Relaxed point defects in InNaAl2Te4 (I422)

Each is one defect in a periodic cell, named by the atoms that it adds and removes. Nearby atoms may have rearranged, and its site needn't be the most stable one. Unless it was free, the lattice is the bulk crystal's, which may come from another functional.

One In vacancy (Al16In7Na8Te32, net moment 1 μB), relaxed in r2SCAN+rVV10:
63
Lattice="-8.3196 8.3196 -6.8036 0 16.6391 -13.6071 16.6391 -16.6391 0" pbc="T T T"
Te 1.408 13.912 -18.75
Te -6.945 22.249 -18.748
In -4.283 20.855 -17.054
Al -4.137 16.692 -17.022
Te 9.732 2.736 -15.361
Te 1.404 11.058 -15.357
Te 6.871 5.604 -15.339
Te 5.603 9.77 -15.339
Te -1.475 13.902 -15.32
Te -2.737 18.115 -15.32
Al 8.294 4.159 -13.663
Al 4.158 8.347 -13.663
Na 4.06 12.509 -13.663
Na -4.13 12.58 -13.663
Al -0.034 12.474 -13.644
Al -4.165 16.675 -13.644
Te 13.929 -1.374 -11.944
Te 11.029 1.457 -11.942
Te 6.883 2.729 -11.946
Te 1.456 5.612 -11.942
Te 5.592 6.913 -11.946
Te 2.729 9.757 -11.946
Te -1.455 11.029 -11.942
Te -6.882 13.911 -11.946
In 12.535 -4.036 -10.251
Na 8.32 0.001 -10.251
In 4.105 4.037 -10.251
Na 0 8.32 -10.251
Al 12.485 0.041 -10.249
Al 8.268 4.183 -10.218
Al -8.267 12.458 -10.218
Al -0.039 12.485 -10.249
Te 6.917 -2.737 -8.553
Te 11.055 -1.411 -8.557
Te 5.585 1.413 -8.557
Te -1.411 5.586 -8.557
Te 2.738 6.917 -8.553
Te -2.737 9.724 -8.553
Te 9.795 -5.581 -8.517
Te 1.45 2.717 -8.535
Na 12.451 -4.259 -6.859
Na 4.26 -4.188 -6.859
Al 4.162 -0.025 -6.859
Al 0.027 4.163 -6.859
Al 8.354 -4.153 -6.84
In 8.32 0.001 -6.849
Al -4.154 8.286 -6.84
In 0 8.32 -6.849
In 0 0.001 -5.8
Te 13.931 -9.774 -5.139
Te 11.031 -6.944 -5.14
Te 6.945 -5.608 -5.14
Te 5.591 -1.436 -5.143
Te 2.728 1.409 -5.143
Te -1.407 2.728 -5.143
Al 12.475 -8.358 -3.445
In 4.283 -4.214 -3.447
Al 8.36 -4.164 -3.445
Al 4.138 -0.052 -3.415
Na 8.32 -8.319 -3.229
Te 11.037 -9.768 -1.732
Te 2.738 -1.474 -1.713
Na 0 0.001 -0.577
